Relaxed structures: R-3m RbErO2(10-14) on Pnma CsPbBr3(010)

5 cells of RbErO2(10-14) on 2 of CsPbBr3(010), with [20-2-1] along [001]; the film is strained by +4.7% and −1.6% in the plane and −1.1% along its normal. The learned potential PET-MAD placed the film on the substrate, for up to three pairs of terminations. DFT then relaxed up to 6 Å on each side of the interface, with the rest of the substrate held and the rest of the film rigid, and the same atoms of each slab alone.

The interface (48 Br, 16 Cs, 40 Er, 80 O, 16 Pb and 40 Rb atoms), relaxed in r2SCAN+rVV10:
240
Lattice="7.9385 0 0 0 16.858 0 0 0 56" pbc="T T F"
Br 0.334 0.029 7.094
Br 3.622 4.257 7.099
Br 0.334 8.458 7.094
Br 3.622 12.686 7.099
Cs 7.91 3.66 7.381
Cs 4.011 7.874 7.381
Cs 7.91 12.089 7.381
Cs 4.011 16.303 7.381
Br 5.485 1.664 9.701
Br 6.424 5.88 9.703
Br 5.485 10.093 9.701
Br 6.424 14.309 9.703
Pb 3.96 4.213 10.022
Pb 0.011 8.424 10.018
Pb 3.96 12.642 10.022
Pb 0.011 16.853 10.018
Br 1.503 2.573 10.491
Br 2.468 6.785 10.491
Br 1.503 11.002 10.491
Br 2.468 15.214 10.491
Cs 3.791 0.582 13.053
Br 4.482 4.184 13.053
Cs 0.179 4.796 13.053
Br 7.426 8.398 13.053
Cs 3.791 9.011 13.053
Br 4.482 12.613 13.053
Cs 0.179 13.225 13.053
Br 7.426 16.827 13.053
Br 1.507 2.561 15.584
Br 2.463 6.776 15.584
Br 1.507 10.99 15.584
Br 2.463 15.204 15.584
Pb 0 0 15.992
Pb 3.969 4.215 15.992
Pb 0 8.429 15.992
Pb 3.969 12.643 15.992
Br 5.476 1.653 16.4
Br 6.432 5.868 16.4
Br 5.476 10.083 16.4
Br 6.432 14.297 16.4
Br 0.513 0.031 18.931
Cs 7.76 3.633 18.931
Br 3.457 4.245 18.931
Cs 4.148 7.847 18.931
Br 0.513 8.46 18.931
Cs 7.76 12.062 18.931
Br 3.457 12.674 18.931
Cs 4.148 16.276 18.931
Br 5.476 1.653 21.462
Br 6.432 5.868 21.462
Br 5.476 10.083 21.462
Br 6.432 14.297 21.462
Pb 0 0 21.871
Pb 3.969 4.215 21.871
Pb 0 8.429 21.871
Pb 3.969 12.643 21.871
Br 1.507 2.561 22.279
Br 2.463 6.776 22.279
Br 1.507 10.99 22.279
Br 2.463 15.204 22.279
Cs 0.245 13.3 24.673
Cs 3.8 0.581 24.752
Br 7.51 8.476 24.787
Cs 3.784 8.946 24.832
Br 7.5 16.837 24.785
Br 4.593 4.203 24.9
Cs 0.283 4.89 24.872
Br 4.475 12.68 24.896
Br 1.603 11.197 27.316
Br 1.708 2.609 27.396
Br 2.422 6.585 27.433
Br 2.588 15.343 27.44
Pb 4.169 4.261 27.655
Pb 4.091 12.838 27.677
Br 6.698 14.069 27.877
Br 6.395 6.155 28.014
Br 5.321 10.155 27.994
Br 5.331 1.333 28.053
Pb 7.888 8.831 28.195
Pb 7.854 16.713 28.232
Rb 2.678 0.935 30.288
Rb 1.929 4.276 30.448
O 7.656 9.259 30.376
O 7.631 16.16 30.401
Rb 2.559 7.574 30.613
Rb 2.413 10.973 30.598
Rb 2.299 14.363 30.647
O 7.618 2.589 30.858
O 7.644 12.675 30.935
Er 6.165 0.997 31.025
O 7.681 5.957 31.028
Er 6.215 11.03 30.967
O 4.712 12.696 31.017
Er 6.23 14.355 30.965
Er 6.25 4.29 31.082
Er 6.212 7.547 31.064
O 4.683 2.626 31.176
O 4.709 5.963 31.175
O 4.746 9.3 31.208
O 4.734 16.051 31.163
O 6.069 11.02 33.14
O 6.07 14.38 33.141
O 6.053 0.898 33.183
O 6.029 4.267 33.228
O 6.076 7.649 33.212
Rb 0.698 16.113 33.25
Rb 0.699 9.306 33.267
Rb 0.676 2.588 33.355
Er 4.484 2.596 33.399
Er 4.498 5.942 33.414
Er 4.543 9.326 33.398
Rb 0.626 12.699 33.411
Er 4.526 12.702 33.391
Er 4.528 16.074 33.376
Rb 0.662 5.942 33.456
O 3.019 0.883 33.612
O 3.011 4.278 33.638
O 3.025 7.654 33.613
O 3.037 11.026 33.596
O 3.033 14.37 33.596
O 4.441 2.607 35.659
O 4.441 5.979 35.659
O 4.441 9.35 35.659
O 4.441 12.722 35.659
O 4.441 16.094 35.659
Er 2.896 0.882 35.888
Rb 6.864 0.88 35.891
Er 2.896 4.254 35.888
Rb 6.864 4.252 35.891
Er 2.896 7.625 35.888
Rb 6.864 7.624 35.891
Er 2.896 10.997 35.888
Rb 6.864 10.995 35.891
Er 2.896 14.369 35.888
Rb 6.864 14.367 35.891
O 1.349 2.526 36.119
O 1.349 5.897 36.119
O 1.349 9.269 36.119
O 1.349 12.641 36.119
O 1.349 16.012 36.119
O 2.821 0.921 38.161
O 2.821 4.293 38.161
O 2.821 7.665 38.161
O 2.821 11.036 38.161
O 2.821 14.408 38.161
Er 1.276 2.568 38.39
Rb 5.243 2.566 38.392
Er 1.276 5.94 38.39
Rb 5.243 5.938 38.392
Er 1.276 9.311 38.39
Rb 5.243 9.309 38.392
Er 1.276 12.683 38.39
Rb 5.243 12.681 38.392
Er 1.276 16.054 38.39
Rb 5.243 16.053 38.392
O 7.667 0.84 38.62
O 7.667 4.212 38.62
O 7.667 7.583 38.62
O 7.667 10.955 38.62
O 7.667 14.326 38.62
O 1.2 2.607 40.662
O 1.2 5.979 40.662
O 1.2 9.35 40.662
O 1.2 12.722 40.662
O 1.2 16.094 40.662
Rb 3.623 0.88 40.893
Er 7.594 0.882 40.891
Rb 3.623 4.252 40.893
Er 7.594 4.254 40.891
Rb 3.623 7.624 40.893
Er 7.594 7.625 40.891
Rb 3.623 10.995 40.893
Er 7.594 10.997 40.891
Rb 3.623 14.367 40.893
Er 7.594 14.369 40.891
O 6.046 2.526 41.121
O 6.046 5.897 41.121
O 6.046 9.269 41.121
O 6.046 12.641 41.121
O 6.046 16.012 41.121
O 7.518 0.921 43.163
O 7.518 4.293 43.163
O 7.518 7.665 43.163
O 7.518 11.036 43.163
O 7.518 14.408 43.163
Rb 2.002 2.566 43.395
Er 5.973 2.568 43.392
Rb 2.002 5.938 43.395
Er 5.973 5.94 43.392
Rb 2.002 9.309 43.395
Er 5.973 9.311 43.392
Rb 2.002 12.681 43.395
Er 5.973 12.683 43.392
Rb 2.002 16.053 43.395
Er 5.973 16.054 43.392
O 4.426 0.84 43.623
O 4.426 4.212 43.623
O 4.426 7.583 43.623
O 4.426 10.955 43.623
O 4.426 14.326 43.623
O 5.851 2.548 45.72
O 5.851 5.919 45.72
O 5.851 9.291 45.72
O 5.851 12.662 45.72
O 5.851 16.034 45.72
Rb 0.254 0.867 45.943
Rb 0.254 4.239 45.943
Rb 0.254 7.611 45.943
Rb 0.254 10.982 45.943
Rb 0.254 14.354 45.943
Er 4.34 0.863 45.957
Er 4.34 4.235 45.957
Er 4.34 7.606 45.957
Er 4.34 10.978 45.957
Er 4.34 14.35 45.957
O 2.763 2.548 46.122
O 2.763 5.92 46.122
O 2.763 9.291 46.122
O 2.763 12.663 46.122
O 2.763 16.035 46.122
O 4.122 0.865 48.233
O 4.122 4.236 48.233
O 4.122 7.608 48.233
O 4.122 10.98 48.233
O 4.122 14.351 48.233
Er 2.526 2.549 48.308
Er 2.526 5.92 48.308
Er 2.526 9.292 48.308
Er 2.526 12.663 48.308
Er 2.526 16.035 48.308
O 1.095 0.866 48.541
O 1.095 4.237 48.541
O 1.095 7.609 48.541
O 1.095 10.98 48.541
O 1.095 14.352 48.541
Rb 6.53 2.551 48.789
Rb 6.53 5.922 48.789
Rb 6.53 9.294 48.789
Rb 6.53 12.665 48.789
Rb 6.53 16.037 48.789

The strained slab of R-3m RbErO2(10-14) alone (40 Er, 80 O and 40 Rb atoms), relaxed in r2SCAN+rVV10:
160
Lattice="7.9385 0 0 0 16.858 0 0 0 32" pbc="T T F"
Rb 2.337 0.909 6.974
Rb 2.317 4.28 6.97
Rb 2.33 7.652 6.973
Rb 2.328 11.024 6.971
Rb 2.321 14.396 6.972
O 7.665 2.597 7.194
O 7.665 5.966 7.193
O 7.665 9.339 7.194
O 7.665 12.711 7.193
O 7.665 16.081 7.194
Er 6.273 0.91 7.436
Er 6.27 4.282 7.435
Er 6.272 7.653 7.436
Er 6.272 11.025 7.436
Er 6.271 14.396 7.436
O 4.703 2.595 7.494
O 4.703 5.968 7.494
O 4.703 9.339 7.494
O 4.703 12.71 7.494
O 4.703 16.083 7.494
O 6.042 0.91 9.569
O 6.041 4.282 9.569
O 6.042 7.653 9.569
O 6.042 11.025 9.569
O 6.041 14.396 9.569
Rb 0.644 2.594 9.749
Er 4.493 2.595 9.744
Rb 0.645 5.966 9.748
Er 4.492 5.967 9.744
Rb 0.643 9.338 9.749
Er 4.493 9.338 9.744
Rb 0.645 12.708 9.748
Er 4.492 12.71 9.744
Rb 0.644 16.081 9.749
Er 4.493 16.082 9.744
O 3.002 0.909 9.958
O 3.002 4.281 9.958
O 3.002 7.653 9.958
O 3.002 11.024 9.958
O 3.002 14.396 9.958
O 4.417 2.617 12.02
O 4.417 5.989 12.02
O 4.417 9.36 12.02
O 4.417 12.732 12.02
O 4.417 16.104 12.02
Er 2.872 0.892 12.249
Er 2.872 4.264 12.249
Er 2.872 7.635 12.249
Er 2.872 11.007 12.249
Er 2.872 14.379 12.249
Rb 6.839 0.89 12.251
Rb 6.839 4.262 12.251
Rb 6.839 7.634 12.251
Rb 6.839 11.005 12.251
Rb 6.839 14.377 12.251
O 1.325 2.536 12.479
O 1.325 5.907 12.479
O 1.325 9.279 12.479
O 1.325 12.65 12.479
O 1.325 16.022 12.479
O 2.796 0.931 14.521
O 2.796 4.303 14.521
O 2.796 7.675 14.521
O 2.796 11.046 14.521
O 2.796 14.418 14.521
Er 1.251 2.578 14.75
Rb 5.219 2.576 14.752
Er 1.251 5.949 14.75
Rb 5.219 5.948 14.752
Er 1.251 9.321 14.75
Rb 5.219 9.319 14.752
Er 1.251 12.693 14.75
Rb 5.219 12.691 14.752
Er 1.251 16.064 14.75
Rb 5.219 16.063 14.752
O 7.643 0.85 14.98
O 7.643 4.221 14.98
O 7.643 7.593 14.98
O 7.643 10.965 14.98
O 7.643 14.336 14.98
O 1.176 2.617 17.022
O 1.176 5.989 17.022
O 1.176 9.36 17.022
O 1.176 12.732 17.022
O 1.176 16.104 17.022
Rb 3.598 0.89 17.253
Er 7.569 0.892 17.251
Rb 3.598 4.262 17.253
Er 7.569 4.264 17.251
Rb 3.598 7.634 17.253
Er 7.569 7.635 17.251
Rb 3.598 11.005 17.253
Er 7.569 11.007 17.251
Rb 3.598 14.377 17.253
Er 7.569 14.379 17.251
O 6.022 2.536 17.482
O 6.022 5.907 17.482
O 6.022 9.279 17.482
O 6.022 12.65 17.482
O 6.022 16.022 17.482
O 7.494 0.931 19.524
O 7.494 4.303 19.524
O 7.494 7.675 19.524
O 7.494 11.046 19.524
O 7.494 14.418 19.524
Rb 1.978 2.576 19.755
Er 5.949 2.578 19.753
Rb 1.978 5.948 19.755
Er 5.949 5.949 19.753
Rb 1.978 9.319 19.755
Er 5.949 9.321 19.753
Rb 1.978 12.691 19.755
Er 5.949 12.693 19.753
Rb 1.978 16.063 19.755
Er 5.949 16.064 19.753
O 4.401 0.85 19.983
O 4.401 4.221 19.983
O 4.401 7.593 19.983
O 4.401 10.965 19.983
O 4.401 14.336 19.983
O 5.827 2.558 22.08
O 5.827 5.929 22.08
O 5.827 9.301 22.08
O 5.827 12.672 22.08
O 5.827 16.044 22.08
Rb 0.23 0.877 22.304
Er 4.315 0.873 22.318
Rb 0.23 4.249 22.304
Er 4.315 4.245 22.318
Rb 0.23 7.62 22.304
Er 4.315 7.616 22.318
Rb 0.23 10.992 22.304
Er 4.315 10.988 22.318
Rb 0.23 14.364 22.304
Er 4.315 14.359 22.318
O 2.739 2.558 22.482
O 2.739 5.93 22.482
O 2.739 9.301 22.482
O 2.739 12.673 22.482
O 2.739 16.044 22.482
O 4.098 0.875 24.593
O 4.098 4.246 24.593
O 4.098 7.618 24.593
O 4.098 10.989 24.593
O 4.098 14.361 24.593
Er 2.501 2.558 24.668
Er 2.501 5.93 24.668
Er 2.501 9.302 24.668
Er 2.501 12.673 24.668
Er 2.501 16.045 24.668
O 1.071 0.876 24.902
O 1.071 4.247 24.902
O 1.071 7.619 24.902
O 1.071 10.99 24.902
O 1.071 14.362 24.902
Rb 6.505 2.561 25.149
Rb 6.505 5.932 25.149
Rb 6.505 9.304 25.149
Rb 6.505 12.675 25.149
Rb 6.505 16.047 25.149

The interface (48 Br, 16 Cs, 40 Er, 80 O, 16 Pb and 40 Rb atoms), relaxed in r2SCAN+rVV10:
240
Lattice="7.9385 0 0 0 16.858 0 0 0 56" pbc="T T F"
Br 1.505 2.503 7.034
Br 2.477 6.724 7.034
Br 1.505 10.932 7.034
Br 2.477 15.153 7.034
Pb 3.928 4.142 7.256
Pb 0.044 8.354 7.256
Pb 3.928 12.571 7.256
Pb 0.044 16.783 7.256
Br 5.606 1.722 7.815
Br 6.309 5.936 7.822
Br 5.606 10.151 7.815
Br 6.309 14.365 7.822
Br 0.515 0.004 10.082
Cs 7.768 3.653 10.133
Br 3.457 4.221 10.086
Cs 4.153 7.87 10.132
Br 0.515 8.433 10.082
Cs 7.768 12.082 10.133
Br 3.457 12.65 10.086
Cs 4.153 16.299 10.132
Br 5.476 1.653 12.679
Br 6.432 5.868 12.679
Br 5.476 10.083 12.679
Br 6.432 14.297 12.679
Pb 0 0 13.087
Pb 3.969 4.215 13.087
Pb 0 8.429 13.087
Pb 3.969 12.643 13.087
Br 1.507 2.561 13.495
Br 2.463 6.776 13.495
Br 1.507 10.99 13.495
Br 2.463 15.204 13.495
Cs 3.791 0.582 16.026
Br 4.482 4.184 16.026
Cs 0.179 4.796 16.026
Br 7.426 8.398 16.026
Cs 3.791 9.011 16.026
Br 4.482 12.613 16.026
Cs 0.179 13.225 16.026
Br 7.426 16.827 16.026
Br 1.507 2.561 18.557
Br 2.463 6.776 18.557
Br 1.507 10.99 18.557
Br 2.463 15.204 18.557
Pb 0 0 18.965
Pb 3.969 4.215 18.965
Pb 0 8.429 18.965
Pb 3.969 12.643 18.965
Br 5.476 1.653 19.374
Br 6.432 5.868 19.374
Br 5.476 10.083 19.374
Br 6.432 14.297 19.374
Br 0.513 0.031 21.905
Cs 7.76 3.633 21.905
Br 3.457 4.245 21.905
Cs 4.148 7.847 21.905
Br 0.513 8.46 21.905
Cs 7.76 12.062 21.905
Br 3.457 12.674 21.905
Cs 4.148 16.276 21.905
Br 6.438 5.928 24.361
Br 5.428 10.065 24.374
Br 6.506 14.291 24.49
Br 5.523 1.655 24.569
Pb 4.049 4.273 24.844
Pb 0.043 0.023 24.923
Pb 7.872 8.501 24.907
Pb 4.055 12.643 24.901
Br 1.56 2.574 25.115
Br 2.351 6.709 25.098
Br 1.525 11.018 25.312
Br 2.566 15.258 25.377
Cs 0.176 4.767 27.491
Cs 0.326 13.392 27.634
Br 4.471 4.563 27.746
Cs 3.464 8.834 27.697
Br 4.829 12.248 27.693
Cs 3.467 0.949 27.81
Br 7.743 0.202 27.94
Br 7.471 8.309 27.864
Rb 5.508 6.839 30.522
Rb 5.677 10.274 30.524
Rb 5.651 0.104 30.705
O 2.819 1.809 30.704
Rb 5.479 3.482 30.732
O 2.831 8.573 30.671
Rb 5.341 13.629 30.671
O 2.837 15.337 30.814
O 2.836 5.215 30.932
O 2.855 11.951 30.927
Er 1.409 0.135 31.069
Er 1.478 3.518 31.147
O 7.85 5.187 31.131
Er 1.443 6.896 31.107
Er 1.47 10.268 31.13
O 7.834 1.855 31.238
O 7.871 11.958 31.164
Er 1.486 13.633 31.185
O 7.839 15.283 31.22
O 7.854 8.59 31.26
O 1.263 0.145 33.232
O 1.259 6.884 33.249
O 1.272 3.517 33.273
Rb 3.85 8.572 33.333
O 1.272 10.265 33.265
O 1.265 13.634 33.3
Rb 3.8 1.817 33.382
Rb 3.795 5.22 33.448
Er 7.642 5.207 33.444
Rb 3.797 15.321 33.418
Er 7.66 1.83 33.457
Er 7.653 8.574 33.451
Rb 3.815 11.922 33.45
Er 7.64 11.943 33.45
Er 7.648 15.315 33.456
O 6.159 0.144 33.654
O 6.163 3.52 33.661
O 6.164 6.878 33.66
O 6.165 10.267 33.661
O 6.16 13.628 33.667
O 7.574 1.853 35.715
O 7.574 5.224 35.715
O 7.574 8.596 35.715
O 7.574 11.967 35.715
O 7.574 15.339 35.715
Rb 2.058 0.126 35.947
Er 6.029 0.128 35.944
Rb 2.058 3.498 35.947
Er 6.029 3.499 35.944
Rb 2.058 6.869 35.947
Er 6.029 6.871 35.944
Rb 2.058 10.241 35.947
Er 6.029 10.242 35.944
Rb 2.058 13.612 35.947
Er 6.029 13.614 35.944
O 4.482 1.771 36.175
O 4.482 5.143 36.175
O 4.482 8.514 36.175
O 4.482 11.886 36.175
O 4.482 15.258 36.175
O 5.953 0.167 38.217
O 5.953 3.538 38.217
O 5.953 6.91 38.217
O 5.953 10.282 38.217
O 5.953 13.653 38.217
Rb 0.437 1.812 38.448
Er 4.408 1.813 38.446
Rb 0.437 5.183 38.448
Er 4.408 5.185 38.446
Rb 0.437 8.555 38.448
Er 4.408 8.557 38.446
Rb 0.437 11.927 38.448
Er 4.408 11.928 38.446
Rb 0.437 15.298 38.448
Er 4.408 15.3 38.446
O 2.861 0.085 38.676
O 2.861 3.457 38.676
O 2.861 6.829 38.676
O 2.861 10.2 38.676
O 2.861 13.572 38.676
O 4.333 1.853 40.718
O 4.333 5.224 40.718
O 4.333 8.596 40.718
O 4.333 11.967 40.718
O 4.333 15.339 40.718
Er 2.788 0.128 40.947
Rb 6.755 0.126 40.949
Er 2.788 3.499 40.947
Rb 6.755 3.498 40.949
Er 2.788 6.871 40.947
Rb 6.755 6.869 40.949
Er 2.788 10.242 40.947
Rb 6.755 10.241 40.949
Er 2.788 13.614 40.947
Rb 6.755 13.612 40.949
O 1.24 1.771 41.177
O 1.24 5.143 41.177
O 1.24 8.514 41.177
O 1.24 11.886 41.177
O 1.24 15.258 41.177
O 2.712 0.167 43.219
O 2.712 3.538 43.219
O 2.712 6.91 43.219
O 2.712 10.282 43.219
O 2.712 13.653 43.219
Er 1.167 1.813 43.448
Er 1.167 5.185 43.448
Er 1.167 8.557 43.448
Er 1.167 11.928 43.448
Er 1.167 15.3 43.448
Rb 5.135 1.812 43.45
Rb 5.135 5.183 43.45
Rb 5.135 8.555 43.45
Rb 5.135 11.927 43.45
Rb 5.135 15.298 43.45
O 7.558 0.085 43.678
O 7.558 3.457 43.678
O 7.558 6.829 43.678
O 7.558 10.2 43.678
O 7.558 13.572 43.678
O 1.045 1.793 45.776
O 1.045 5.165 45.776
O 1.045 8.536 45.776
O 1.045 11.908 45.776
O 1.045 15.279 45.776
Rb 3.387 0.113 45.999
Er 7.473 0.108 46.014
Rb 3.387 3.485 45.999
Er 7.473 3.48 46.014
Rb 3.387 6.856 45.999
Er 7.473 6.852 46.014
Rb 3.387 10.228 45.999
Er 7.473 10.223 46.014
Rb 3.387 13.599 45.999
Er 7.473 13.595 46.014
O 5.896 1.794 46.178
O 5.896 5.165 46.178
O 5.896 8.537 46.178
O 5.896 11.908 46.178
O 5.896 15.28 46.178
O 7.255 0.11 48.288
O 7.255 3.482 48.288
O 7.255 6.853 48.288
O 7.255 10.225 48.288
O 7.255 13.597 48.288
Er 5.658 1.794 48.364
Er 5.658 5.166 48.364
Er 5.658 8.537 48.364
Er 5.658 11.909 48.364
Er 5.658 15.28 48.364
O 4.228 0.111 48.598
O 4.228 3.483 48.598
O 4.228 6.854 48.598
O 4.228 10.226 48.598
O 4.228 13.598 48.598
Rb 1.724 1.796 48.845
Rb 1.724 5.168 48.845
Rb 1.724 8.539 48.845
Rb 1.724 11.911 48.845
Rb 1.724 15.283 48.845
